Relaxed structures: P63/mmc La(0001) on C2/c Lu2SiO5(10-1)

13 cells of La(0001) on 2 of Lu2SiO5(10-1), with [2-750] along [010]; the film is strained by +4.6% and −2.9% in the plane and −1.0% along its normal. The learned potential PET-MAD placed the film on the substrate, for up to three pairs of terminations. DFT then relaxed up to 6 Å on each side of the interface, with the rest of the substrate held and the rest of the film rigid, and the same atoms of each slab alone.

The strained slab of P63/mmc La(0001) alone (La52), relaxed in r2SCAN+rVV10:
52
Lattice="-13.1278 0 0 -6.5639 -12.253 0 0 0 22.4" pbc="T T F"
La -11.69 -11.636 6.934
La -8.163 -10.67 6.942
La -17.745 -9.759 6.915
La -14.219 -8.793 6.932
La -10.693 -7.833 6.889
La -7.146 -6.901 6.921
La -3.612 -5.97 6.925
La -13.218 -5.013 6.935
La -9.675 -4.085 6.942
La -6.163 -3.163 6.899
La -2.615 -2.174 6.914
La -12.184 -1.236 6.938
La -8.65 -0.305 6.889
La -6.11 -11.361 9.727
La -15.692 -10.448 9.714
La -12.157 -9.493 9.704
La -8.625 -8.535 9.683
La -5.084 -7.611 9.708
La -14.7 -6.662 9.73
La -11.166 -5.721 9.703
La -7.619 -4.777 9.741
La -4.086 -3.836 9.684
La -13.676 -2.888 9.706
La -10.136 -1.956 9.708
La -6.611 -1.008 9.716
La -3.067 -0.065 9.726
La -16.951 -12.103 12.782
La -13.416 -11.161 12.782
La -9.882 -10.218 12.782
La -6.348 -9.275 12.782
La -15.941 -8.333 12.782
La -12.407 -7.39 12.782
La -8.872 -6.448 12.782
La -5.338 -5.505 12.782
La -14.931 -4.563 12.782
La -11.397 -3.62 12.782
La -7.862 -2.678 12.782
La -4.328 -1.735 12.782
La -0.793 -0.792 12.782
La -18.852 -11.466 15.511
La -15.317 -10.524 15.511
La -11.783 -9.581 15.511
La -8.248 -8.638 15.511
La -4.714 -7.696 15.511
La -14.307 -6.753 15.511
La -10.773 -5.811 15.511
La -7.239 -4.868 15.511
La -3.704 -3.926 15.511
La -13.298 -2.983 15.511
La -9.763 -2.041 15.511
La -6.229 -1.098 15.511
La -2.694 -0.156 15.511
